Relaxed surfaces of W4S16Cs4NaK3 (P1)

Miller indices refer to the conventional cell with roughly a = 9.5 Å, b = 6.9 Å, c = 12.1 Å, alpha = 90.0°, beta = 90.0°, gamma = 90.0°. A slab's termination, or an adsorbate's site, needn't be the most stable one. Unless it was free, the lattice is the bulk crystal's, which may come from another functional.

A (011) slab (8 Cs, 6 K, 2 Na, 32 S and 8 W atoms), relaxed in r2SCAN+rVV10 with the first 28 atoms held:
56
Lattice="9.4837 0 0 -0.0849 13.9461 0 0 0 27.6576" pbc="T T F"
Cs 5.873 6.845 11.793
S 4.761 13.831 11.792
Cs 8.179 13.844 11.82
S 7.824 3.448 11.916
W 1.948 6.962 11.905
S 6.46 10.357 11.85
W 2.583 13.923 11.852
S 9.27 6.863 12.08
S 1.961 1.772 12.865
S 2.809 5.197 12.854
S 2.758 8.741 12.881
S 1.791 12.182 12.894
K 4.97 2.672 13.44
K 9.217 9.715 13.433
Na 0.082 4.636 14.217
K 4.523 11.304 14.381
S 6.644 5.122 14.821
S 6.493 8.673 14.839
S 7.843 1.806 14.91
S 7.538 12.208 14.866
S 2.479 3.573 15.826
Cs 1.369 0.091 15.899
W 6.99 0.078 15.913
W 7.278 6.929 15.88
Cs 3.367 7.051 15.921
S 1.737 10.479 15.854
S 4.812 0.252 15.961
S -0.036 7.039 16.021
K 4.815 0.69 8.672
S 7.736 1.735 8.803
S 7.841 5.271 8.847
S 6.576 8.608 8.759
S 6.581 12.162 8.775
Na 9.217 7.645 9.286
Cs 1.393 3.507 9.832
S 2.501 6.999 9.775
W 7.292 10.385 9.814
S 1.836 13.915 9.782
W 7.041 3.514 9.863
Cs 3.417 10.483 9.859
S 4.845 3.587 9.953
S 0 10.385 9.97
Cs 5.851 3.42 17.78
Cs 8.167 10.386 17.801
S 4.731 10.475 17.799
S 6.466 6.924 17.92
W 2.537 10.48 17.907
S 7.721 0.006 17.981
W 1.96 3.516 17.978
S 9.273 3.446 18.221
S 2.86 1.748 18.887
S 2.805 5.286 18.946
S 1.79 12.247 18.947
S 1.817 8.716 18.961
K 4.718 13.326 19.081
K 9.347 6.366 19.195

A (011) slab (12 Cs, 9 K, 3 Na, 48 S and 12 W atoms), relaxed in r2SCAN+rVV10 with the first 37 atoms held:
84
Lattice="9.4837 0 0 -0.0849 13.9461 0 0 0 33.6849" pbc="T T F"
S 1.961 1.772 12.865
S 2.809 5.197 12.854
S 2.758 8.741 12.881
S 1.791 12.182 12.894
K 4.97 2.672 13.44
K 9.217 9.715 13.433
Na 0.082 4.636 14.217
K 4.523 11.304 14.381
S 6.644 5.122 14.821
S 6.493 8.673 14.839
S 7.843 1.806 14.91
S 7.538 12.208 14.866
S 2.479 3.573 15.826
Cs 1.369 0.091 15.899
W 6.99 0.078 15.913
W 7.278 6.929 15.88
Cs 3.367 7.051 15.921
S 1.737 10.479 15.854
S 4.812 0.252 15.961
S -0.036 7.039 16.021
Cs 5.825 3.418 17.82
S 4.713 10.403 17.819
Cs 8.132 10.417 17.847
S 7.777 0.02 17.943
W 1.9 3.534 17.932
S 6.413 6.929 17.877
W 2.535 10.495 17.879
S 9.222 3.435 18.107
S 2.762 1.769 18.881
S 2.71 5.314 18.909
S 1.743 8.754 18.921
S 1.828 12.29 18.892
K 9.169 6.288 19.46
K 4.837 13.19 19.468
Na 0.035 1.208 20.244
K 4.475 7.877 20.408
S 6.596 1.695 20.848
K 4.877 0.694 8.71
S 6.564 8.597 8.741
S 6.577 12.145 8.708
S 7.795 1.737 8.772
S 7.876 5.269 8.814
Na 9.198 7.649 9.317
Cs 1.465 3.506 9.793
S 2.486 7.002 9.763
W 7.252 10.383 9.796
Cs 3.372 10.482 9.817
S 1.911 13.912 9.761
W 7.116 3.509 9.855
S 4.919 3.569 10.003
S -0.042 10.384 10.014
Cs 5.84 6.819 11.709
Cs 8.222 13.797 11.724
S 6.362 10.397 11.805
W 2.607 13.922 11.848
S 7.954 3.454 11.882
W 1.949 6.963 11.897
S 4.791 13.807 11.895
S 9.255 6.863 12.112
S 7.511 8.767 20.947
S 6.442 5.254 20.95
S 7.726 12.327 21.016
W 7.258 3.485 21.941
S 4.651 10.778 21.914
S 2.492 0.163 21.959
S 9.439 3.618 21.988
S 1.63 7.038 21.981
W 6.835 10.583 21.981
Cs 3.36 3.645 22.083
Cs 1.214 10.642 22.059
Cs 5.741 13.922 23.842
Cs 8.087 6.946 23.908
S 4.657 7.049 23.869
S 6.49 3.452 23.997
W 2.463 7.052 24.017
W 1.948 0.093 24.101
S 7.508 10.511 24.067
S 9.257 0.005 24.312
S 2.761 12.272 25.014
S 2.778 1.859 25.085
S 1.764 5.29 25.089
S 1.723 8.818 25.064
K 4.639 9.888 25.146
K 9.331 2.931 25.257
